Relaxed surfaces of Lu2V2O7 (Fd-3m)

Miller indices refer to the conventional cell with roughly a = 9.9 Å. A slab's termination, or an adsorbate's site, needn't be the most stable one. Unless it was free, the lattice is the bulk crystal's, which may come from another functional.

A (211) slab with H added as an adsorbate (HLu16O56V16, net moment 17 μB), relaxed in r2SCAN+U with the first 28 atoms held:
89
Lattice="7.0034 0 0 0 17.1548 0 0 0 23.3269" pbc="T T F"
O 3.174 8.736 6.305
O 0.834 9.887 6.258
O 5.695 1.16 6.491
Lu 6.918 2.956 6.549
O 0.236 5.086 6.52
V 6.793 11.126 6.596
O 2.955 5.591 6.706
O 5.294 10.486 6.989
O 5.286 15.036 7.03
O 1.572 2.054 7.26
V 5.32 16.779 7.331
V 1.893 8.602 7.41
O 1.774 15.042 7.375
Lu 4.999 8.27 7.45
Lu 1.795 17.147 7.686
O 0.296 7.619 7.761
O 5.193 6.136 7.914
O 0.185 12.118 8.006
V 0.023 5.7 8.097
V 3.435 5.6 8.225
O 3.133 11.984 8.24
Lu 3.391 14.124 8.412
O 6.762 16.677 8.444
O 3.832 16.892 8.355
O 6.667 3.674 8.489
O 3.909 3.778 8.539
O 3.155 7.581 8.457
Lu 0.055 14.394 8.481
O 1.793 5.247 9.043
O 1.811 9.499 9.068
Lu 1.962 2.901 9.248
O 5.259 9.234 9.362
V 1.93 11.373 9.424
O 5.22 13.614 9.525
Lu 5.183 11.462 9.598
O 1.742 0.598 9.726
V 5.248 3.085 9.734
O 1.695 13.328 9.695
O 6.801 6.368 10.134
O 3.837 1.988 10.29
V 3.508 0.056 10.379
Lu 0.091 8.797 10.426
O 0.321 11.141 10.385
O 3.065 15.326 10.433
V 6.993 0.073 10.451
O 6.555 1.951 10.479
Lu 3.554 8.501 10.507
O 0.283 15.28 10.514
O 3.838 6.21 10.71
O 3.269 10.884 10.684
O 5.228 16.654 11.11
O 5.122 4.013 11.213
V 1.737 14.278 11.188
O 1.704 3.566 11.257
Lu 1.709 5.73 11.295
V 5.549 5.985 11.413
Lu 5.421 14.329 11.576
O 1.754 7.976 11.662
O 5.459 7.843 11.753
O 5.253 12.048 11.872
O 0.407 13.506 12.25
O 3.122 13.552 12.314
O 3.183 0.551 12.379
O 6.728 9.8 12.38
O 0.274 0.26 12.519
Lu 3.413 2.891 12.464
Lu 6.943 3.028 12.459
O 6.803 5.284 12.515
V 0.03 11.661 12.551
V 3.586 11.587 12.838
O 1.79 11.156 13.027
Lu 5.202 0.102 13.138
O 2.937 4.973 13.184
O 3.865 9.648 13.238
O 5.219 2.214 13.439
V 1.76 0.426 13.513
V 5.462 8.685 13.451
Lu 1.572 9.06 13.535
O 5.004 15.202 13.631
O 1.66 2.205 13.761
O 4.684 7.011 14.158
Lu 3.294 14.326 14.238
O 6.648 11.851 14.301
V 3.255 6.18 14.416
O 3.921 12.254 14.39
H 5.702 12.004 14.491
O 2.17 16.162 14.468
O 6.656 8.708 14.614
O 2.038 7.282 14.722

A (211) slab with H added as an adsorbate (HLu16O56V16, net moment 17 μB), relaxed in r2SCAN+U with the first 28 atoms held:
89
Lattice="7.0034 0 0 0 17.1548 0 0 0 23.3269" pbc="T T F"
O 3.174 8.736 6.305
O 0.834 9.887 6.258
O 5.695 1.16 6.491
Lu 6.918 2.956 6.549
O 0.236 5.086 6.52
V 6.793 11.126 6.596
O 2.955 5.591 6.706
O 5.294 10.486 6.989
O 5.286 15.036 7.03
O 1.572 2.054 7.26
V 5.32 16.779 7.331
V 1.893 8.602 7.41
O 1.774 15.042 7.375
Lu 4.999 8.27 7.45
Lu 1.795 17.147 7.686
O 0.296 7.619 7.761
O 5.193 6.136 7.914
O 0.185 12.118 8.006
V 0.023 5.7 8.097
V 3.435 5.6 8.225
O 3.133 11.984 8.24
Lu 3.391 14.124 8.412
O 6.762 16.677 8.444
O 3.832 16.892 8.355
O 6.667 3.674 8.489
O 3.909 3.778 8.539
O 3.155 7.581 8.457
Lu 0.055 14.394 8.481
O 1.777 5.229 9.025
O 1.825 9.477 9.077
Lu 1.962 2.908 9.245
O 5.238 9.227 9.352
V 1.899 11.341 9.436
Lu 5.148 11.448 9.543
O 5.236 13.612 9.538
O 1.75 0.596 9.727
V 5.257 3.102 9.733
O 1.678 13.318 9.708
O 6.804 6.357 10.196
O 3.833 2.008 10.325
O 0.287 11.081 10.28
V 3.51 0.043 10.381
V -0.001 0.077 10.446
O 6.554 1.929 10.437
O 3.087 15.308 10.394
Lu 3.516 8.514 10.472
Lu 0.043 8.818 10.468
O 3.758 6.244 10.614
O 0.306 15.288 10.584
O 3.268 10.898 10.684
O 5.239 16.655 11.119
O 5.239 4.006 11.241
Lu 1.728 5.752 11.241
V 1.74 14.252 11.176
O 1.683 3.582 11.264
V 5.446 5.996 11.414
Lu 5.404 14.329 11.583
O 1.724 8.007 11.684
O 5.38 7.93 11.791
O 5.248 12.074 11.945
O 0.385 13.476 12.304
O 3.102 13.632 12.341
O 3.182 0.529 12.388
Lu 3.442 2.899 12.44
Lu 6.972 2.893 12.438
O 6.685 9.893 12.432
O 0.274 0.398 12.523
O 6.879 5.257 12.768
V 6.939 11.742 12.798
V 3.54 11.628 12.898
O 1.715 11.218 12.98
Lu 5.205 0.104 13.141
O 3.048 4.999 13.122
O 3.82 9.726 13.33
V 1.777 0.458 13.54
O 5.211 2.211 13.456
V 5.439 8.761 13.465
Lu 1.56 9.096 13.528
H 6.938 5.712 13.619
O 5.018 15.22 13.658
O 1.721 2.23 13.791
O 4.711 7.041 14.222
O 6.546 11.878 14.325
Lu 3.29 14.387 14.274
V 3.284 6.189 14.384
O 3.72 12.292 14.439
O 2.136 16.196 14.511
O 2.005 7.238 14.637
O 6.673 8.717 14.607

A (211) slab with H added as an adsorbate (HLu16O56V16, net moment 15 μB), relaxed in r2SCAN+U with the first 28 atoms held:
89
Lattice="7.0034 0 0 0 17.1548 0 0 0 23.3269" pbc="T T F"
O 3.174 8.736 6.305
O 0.834 9.887 6.258
O 5.695 1.16 6.491
Lu 6.918 2.956 6.549
O 0.236 5.086 6.52
V 6.793 11.126 6.596
O 2.955 5.591 6.706
O 5.294 10.486 6.989
O 5.286 15.036 7.03
O 1.572 2.054 7.26
V 5.32 16.779 7.331
V 1.893 8.602 7.41
O 1.774 15.042 7.375
Lu 4.999 8.27 7.45
Lu 1.795 17.147 7.686
O 0.296 7.619 7.761
O 5.193 6.136 7.914
O 0.185 12.118 8.006
V 0.023 5.7 8.097
V 3.435 5.6 8.225
O 3.133 11.984 8.24
Lu 3.391 14.124 8.412
O 6.762 16.677 8.444
O 3.832 16.892 8.355
O 6.667 3.674 8.489
O 3.909 3.778 8.539
O 3.155 7.581 8.457
Lu 0.055 14.394 8.481
O 1.792 5.253 9.047
O 1.845 9.484 9.07
Lu 1.959 2.903 9.254
O 5.239 9.23 9.355
V 1.905 11.355 9.428
O 5.234 13.614 9.534
Lu 5.159 11.459 9.558
O 1.74 0.599 9.727
V 5.243 3.093 9.74
O 1.68 13.321 9.707
O 6.787 6.371 10.136
O 3.836 1.99 10.296
O 0.296 11.083 10.277
V 3.504 0.044 10.378
Lu 0.072 8.843 10.434
O 3.08 15.308 10.386
V 6.993 0.086 10.458
O 6.555 1.96 10.485
Lu 3.533 8.519 10.493
O 0.302 15.286 10.573
O 3.828 6.234 10.736
O 3.271 10.903 10.686
O 5.229 16.655 11.112
O 5.113 4.032 11.208
V 1.74 14.262 11.18
O 1.704 3.586 11.26
Lu 1.687 5.75 11.29
V 5.539 6.011 11.42
Lu 5.417 14.338 11.586
O 1.726 8.005 11.659
O 5.467 7.878 11.758
O 5.255 12.065 11.923
O 0.386 13.469 12.303
O 3.105 13.624 12.327
O 3.18 0.553 12.381
O 6.676 9.869 12.419
O 0.275 0.277 12.521
Lu 3.412 2.904 12.471
Lu 6.942 3.049 12.468
O 6.796 5.301 12.517
V 6.943 11.728 12.782
V 3.544 11.608 12.859
O 1.712 11.197 12.962
Lu 5.205 0.119 13.139
O 2.929 5.004 13.193
O 3.821 9.678 13.245
O 5.218 2.227 13.427
V 1.759 0.443 13.517
V 5.437 8.711 13.454
Lu 1.55 9.083 13.513
O 5.018 15.22 13.641
O 1.659 2.222 13.752
O 4.642 6.998 14.102
O 6.541 11.847 14.308
Lu 3.302 14.373 14.268
V 3.257 6.153 14.448
O 3.733 12.261 14.402
O 2.167 16.188 14.487
O 2.053 7.269 14.633
O 6.646 8.678 14.601
H 3.488 5.383 15.877

A (211) slab with H added as an adsorbate (HLu16O56V16, net moment 17 μB), relaxed in r2SCAN+U with the first 28 atoms held:
89
Lattice="7.0034 0 0 0 17.1548 0 0 0 23.3269" pbc="T T F"
O 3.174 8.736 6.305
O 0.834 9.887 6.258
O 5.695 1.16 6.491
Lu 6.918 2.956 6.549
O 0.236 5.086 6.52
V 6.793 11.126 6.596
O 2.955 5.591 6.706
O 5.294 10.486 6.989
O 5.286 15.036 7.03
O 1.572 2.054 7.26
V 5.32 16.779 7.331
V 1.893 8.602 7.41
O 1.774 15.042 7.375
Lu 4.999 8.27 7.45
Lu 1.795 17.147 7.686
O 0.296 7.619 7.761
O 5.193 6.136 7.914
O 0.185 12.118 8.006
V 0.023 5.7 8.097
V 3.435 5.6 8.225
O 3.133 11.984 8.24
Lu 3.391 14.124 8.412
O 6.762 16.677 8.444
O 3.832 16.892 8.355
O 6.667 3.674 8.489
O 3.909 3.778 8.539
O 3.155 7.581 8.457
Lu 0.055 14.394 8.481
O 1.787 5.254 9.044
O 1.826 9.48 9.075
Lu 1.959 2.902 9.253
O 5.247 9.231 9.359
V 1.899 11.35 9.427
O 5.236 13.616 9.542
Lu 5.154 11.46 9.571
O 1.742 0.607 9.725
V 5.245 3.092 9.734
O 1.678 13.317 9.711
O 6.79 6.395 10.146
O 3.838 1.993 10.299
O 0.286 11.079 10.298
V 3.503 0.038 10.378
O 3.074 15.311 10.375
V 6.998 0.089 10.457
O 6.559 1.962 10.481
Lu 3.526 8.517 10.469
Lu 0.06 8.856 10.482
O 0.307 15.293 10.576
O 3.828 6.224 10.704
O 3.262 10.894 10.68
O 5.233 16.66 11.111
O 5.131 4.034 11.202
V 1.734 14.256 11.183
O 1.705 3.593 11.26
Lu 1.695 5.756 11.286
V 5.534 6.018 11.413
Lu 5.424 14.336 11.592
O 1.743 8.005 11.669
O 5.417 7.882 11.771
O 5.251 12.06 11.931
O 0.38 13.465 12.293
O 3.111 13.653 12.335
O 3.182 0.557 12.385
O 0.284 0.302 12.521
Lu 3.421 2.911 12.453
Lu 6.943 3.055 12.456
O 6.797 5.313 12.523
O 6.72 9.854 12.503
V 6.946 11.714 12.806
V 3.552 11.649 12.887
O 1.723 11.243 12.988
Lu 5.213 0.131 13.131
O 2.995 5.011 13.175
O 3.803 9.732 13.271
O 5.221 2.243 13.44
V 1.764 0.466 13.527
V 5.367 8.709 13.474
Lu 1.61 9.113 13.51
O 5.029 15.242 13.651
O 1.67 2.247 13.76
O 4.747 7.011 14.31
O 6.532 11.875 14.325
Lu 3.305 14.407 14.274
V 3.28 6.198 14.43
O 3.731 12.305 14.434
O 2.165 16.222 14.515
O 2.049 7.308 14.695
O 6.791 8.762 14.773
H 6.787 8.013 15.379

A (211) slab with H added as an adsorbate (HLu16O56V16, net moment 17 μB), relaxed in r2SCAN+U with the first 28 atoms held:
89
Lattice="7.0034 0 0 0 17.1548 0 0 0 23.3269" pbc="T T F"
O 3.174 8.736 6.305
O 0.834 9.887 6.258
O 5.695 1.16 6.491
Lu 6.918 2.956 6.549
O 0.236 5.086 6.52
V 6.793 11.126 6.596
O 2.955 5.591 6.706
O 5.294 10.486 6.989
O 5.286 15.036 7.03
O 1.572 2.054 7.26
V 5.32 16.779 7.331
V 1.893 8.602 7.41
O 1.774 15.042 7.375
Lu 4.999 8.27 7.45
Lu 1.795 17.147 7.686
O 0.296 7.619 7.761
O 5.193 6.136 7.914
O 0.185 12.118 8.006
V 0.023 5.7 8.097
V 3.435 5.6 8.225
O 3.133 11.984 8.24
Lu 3.391 14.124 8.412
O 6.762 16.677 8.444
O 3.832 16.892 8.355
O 6.667 3.674 8.489
O 3.909 3.778 8.539
O 3.155 7.581 8.457
Lu 0.055 14.394 8.481
O 1.795 5.249 9.046
O 1.846 9.49 9.064
Lu 1.962 2.903 9.246
O 5.228 9.235 9.361
V 1.881 11.367 9.402
O 5.24 13.618 9.53
Lu 5.171 11.462 9.565
O 1.736 0.6 9.727
V 5.239 3.093 9.736
O 1.675 13.322 9.708
O 6.785 6.348 10.13
O 3.833 1.986 10.292
O 0.291 11.081 10.271
V 3.497 0.037 10.377
Lu 0.073 8.834 10.422
O 3.074 15.302 10.35
V 6.987 0.096 10.458
O 6.544 1.955 10.477
Lu 3.543 8.494 10.521
O 0.308 15.298 10.591
O 3.824 6.23 10.743
O 3.246 10.89 10.701
O 5.224 16.653 11.113
O 5.112 4.023 11.211
V 1.729 14.274 11.191
O 1.689 3.57 11.252
Lu 1.688 5.737 11.293
V 5.545 5.996 11.424
Lu 5.418 14.342 11.588
O 5.484 7.857 11.748
O 1.709 7.994 11.653
O 5.254 12.087 11.878
O 0.358 13.454 12.3
O 3.064 13.673 12.342
O 3.167 0.546 12.383
O 6.658 9.881 12.395
O 0.264 0.307 12.525
Lu 3.403 2.901 12.457
Lu 6.936 3.033 12.463
O 6.795 5.288 12.523
V 3.478 11.567 12.627
V 6.912 11.719 12.795
Lu 5.194 0.122 13.137
O 1.668 11.239 13.058
O 2.906 4.972 13.186
O 3.795 9.598 13.2
O 5.204 2.232 13.44
V 5.412 8.697 13.442
V 1.751 0.455 13.53
Lu 1.54 9.075 13.518
O 5.01 15.229 13.651
O 1.66 2.232 13.768
O 4.67 6.996 14.143
O 6.433 11.832 14.319
Lu 3.288 14.39 14.274
V 3.229 6.189 14.403
O 3.811 12.307 14.508
O 2.152 16.216 14.52
O 6.625 8.726 14.599
O 2.016 7.304 14.689
H 4.676 11.987 14.812

A (211) slab with H added as an adsorbate (HLu16O56V16, net moment 17 μB), relaxed in r2SCAN+U with the first 28 atoms held:
89
Lattice="7.0034 0 0 0 17.1548 0 0 0 23.3269" pbc="T T F"
O 3.174 8.736 6.305
O 0.834 9.887 6.258
O 5.695 1.16 6.491
Lu 6.918 2.956 6.549
O 0.236 5.086 6.52
V 6.793 11.126 6.596
O 2.955 5.591 6.706
O 5.294 10.486 6.989
O 5.286 15.036 7.03
O 1.572 2.054 7.26
V 5.32 16.779 7.331
V 1.893 8.602 7.41
O 1.774 15.042 7.375
Lu 4.999 8.27 7.45
Lu 1.795 17.147 7.686
O 0.296 7.619 7.761
O 5.193 6.136 7.914
O 0.185 12.118 8.006
V 0.023 5.7 8.097
V 3.435 5.6 8.225
O 3.133 11.984 8.24
Lu 3.391 14.124 8.412
O 6.762 16.677 8.444
O 3.832 16.892 8.355
O 6.667 3.674 8.489
O 3.909 3.778 8.539
O 3.155 7.581 8.457
Lu 0.055 14.394 8.481
O 1.8 5.249 9.047
O 1.851 9.5 9.063
Lu 1.96 2.904 9.249
O 5.265 9.229 9.359
V 1.901 11.383 9.416
Lu 5.197 11.455 9.535
O 5.21 13.609 9.532
O 1.736 0.607 9.724
V 5.248 3.091 9.737
O 1.681 13.327 9.708
O 6.808 6.345 10.13
O 3.835 1.995 10.292
O 0.309 11.104 10.299
V 3.501 0.067 10.383
V 6.988 0.073 10.447
Lu 0.11 8.841 10.441
O 6.549 1.953 10.482
Lu 3.577 8.483 10.511
O 0.262 15.277 10.495
O 3.018 15.353 10.458
O 3.848 6.227 10.737
O 3.291 10.875 10.693
O 5.219 16.656 11.112
O 5.124 4.02 11.216
V 1.716 14.284 11.215
O 1.705 3.573 11.258
Lu 1.71 5.735 11.297
V 5.567 5.987 11.42
Lu 5.433 14.351 11.581
O 5.521 7.854 11.744
O 1.764 7.991 11.667
O 5.26 12.064 11.903
O 3.159 13.539 12.276
O 0.422 13.583 12.335
O 3.179 0.563 12.381
O 6.782 9.843 12.417
O 0.267 0.264 12.519
Lu 3.41 2.896 12.471
Lu 6.943 3.025 12.461
O 6.815 5.285 12.523
V 3.577 11.525 12.611
V 6.991 11.734 12.814
O 1.857 11.284 13.017
Lu 5.195 0.109 13.143
O 2.933 4.98 13.195
O 3.899 9.648 13.151
O 5.217 2.221 13.443
V 5.518 8.695 13.433
V 1.754 0.427 13.512
Lu 1.611 9.095 13.52
O 4.987 15.21 13.628
O 1.655 2.21 13.761
O 4.713 7.013 14.121
Lu 3.279 14.312 14.203
V 3.278 6.203 14.4
O 6.568 11.814 14.364
O 3.932 12.259 14.479
O 2.165 16.164 14.459
O 6.702 8.689 14.608
O 2.079 7.332 14.695
H 4.843 12.013 14.734
